Relaxed crystal structures

Mn2FePb3 (Cmmm), relaxed in r2SCAN:
{"group": "Cmmm", "cell": {"a": 5.792, "b": 9.568, "c": 4.814}, "sites": [["Mn", "4e", 0.25, 0.25, 0], ["Fe", "2a", 0, 0, 0], ["Pb", "2b", 0.5, 0, 0], ["Pb", "4j", 0, 0.167, 0.5]]}
